Relaxed point defects in Ga2Se3 (Cc)

Each is one defect in a periodic cell, named by the atoms that it adds and removes. Nearby atoms may have rearranged, and its site needn't be the most stable one. Unless it was free, the lattice is the bulk crystal's, which may come from another functional.

C in place of one Se atom (CGa20Se29, charge -1, atomic moments summing to 0.5 μB), relaxed in r2SCAN:
50
Lattice="8.8413 0 -6.3762 7.9767 5.9145 6.3186 7.9767 -5.9145 6.3186" pbc="T T T"
Se 9.093 0.912 -3.915
Ga 7.782 -1.011 -3.185
Se 11.271 1.006 -0.891
Se 8.048 -0.908 -0.762
Se 14.787 -0.897 -0.793
Se 4.663 1.065 -0.823
Se 14.674 3.042 -0.759
Se 11.313 -2.901 -0.715
Ga 13.432 1.025 -0.051
Ga 6.914 1.279 -0.118
Ga 9.997 2.876 -0.122
Ga 16.801 -4.907 -0.01
Ga 13.684 -2.938 0.034
Se 13.592 4.878 2.228
Se 16.899 -1.109 2.322
Se 3.506 -1.027 2.266
Se 10.225 -1.026 2.262
Se 6.883 -3.008 2.44
Se 7.027 0.947 2.387
Se 13.732 0.919 2.393
Se 10.21 2.896 2.385
Se 16.988 2.883 2.42
Se 13.648 -3.006 2.486
Ga 5.684 -0.964 3.124
Ga 12.397 -1.015 3.133
Ga 19.079 -1.008 3.149
Ga 12.564 2.958 3.102
Ga 19.348 2.969 3.145
Ga 9.243 -2.955 3.17
Ga 5.889 2.958 3.158
Ga 15.999 -2.969 3.481
C 16.185 -3.364 5.419
Se 15.889 1.02 5.435
Se 22.617 1.048 5.412
Se 9.168 1.003 5.465
Se 9.198 -2.901 5.627
Se 19.316 -1.006 5.586
Se 12.684 -0.91 5.576
Se 12.534 3.024 5.572
Se 9.295 4.999 5.571
Ga 11.567 -2.96 6.338
Ga 11.342 1.01 6.319
Ga 18.072 0.98 6.286
Ga 8.191 2.947 6.343
Ga 14.905 2.983 6.294
Se 14.86 -1.07 8.48
Se 18.343 0.91 8.734
Se 11.493 -3.009 8.791
Se 11.608 0.902 8.769
Ga 16.995 -1.023 9.444

C in place of one Se atom (CGa20Se29, charge +1, atomic moments summing to 0.5 μB), loosely relaxed in r2SCAN:
50
Lattice="8.8413 0 -6.3762 7.9767 5.9145 6.3186 7.9767 -5.9145 6.3186" pbc="T T T"
Se 9.091 1.091 -3.922
Ga 7.752 -0.856 -3.231
Se 4.612 1.003 -0.888
Se 11.249 0.962 -0.91
Se 11.263 -2.956 -0.738
Se 8.074 -0.938 -0.735
Se 14.784 -0.924 -0.71
Se 14.646 3.007 -0.733
Ga 16.812 -4.893 -0.059
Ga 13.634 -2.968 0.006
Ga 13.417 0.995 -0.049
Ga 6.757 1.062 0.049
Ga 10.343 2.935 -0.011
Ga 6.431 -2.365 0.198
Se 10.202 -1 2.22
Se 3.504 -1.022 2.27
Se 13.519 5.013 2.344
Se 13.691 0.963 2.387
Se 10.211 2.867 2.442
Se 16.94 3.041 2.408
Se 6.796 -3.01 2.466
Se 13.686 -2.922 2.462
Se 6.994 0.941 2.494
Ga 9.239 -2.952 3.07
Ga 12.358 -0.97 3.13
Ga 12.564 3.01 3.083
Ga 19.309 2.974 3.133
Ga 16.035 -2.703 3.203
Ga 5.814 2.981 3.187
C 17.177 -1.094 3.342
Ga 19.132 -1.096 3.251
Ga 5.618 -0.942 3.258
Se 16.469 0.267 4.397
Se 22.639 1.078 5.343
Se 9.208 -2.908 5.548
Se 9.082 0.976 5.499
Se 12.362 2.952 5.544
Se 19.771 -1.096 5.646
Se 12.68 -0.916 5.575
Se 9.303 5.007 5.568
Se 15.927 -2.887 5.695
Ga 18.248 0.742 6.011
Ga 11.562 -2.987 6.293
Ga 8.163 2.97 6.329
Ga 11.232 0.877 6.38
Se 18.187 0.89 8.512
Se 14.761 -0.984 8.646
Se 11.443 -3.065 8.745
Se 11.535 0.882 8.787
Ga 16.961 -1.025 9.439
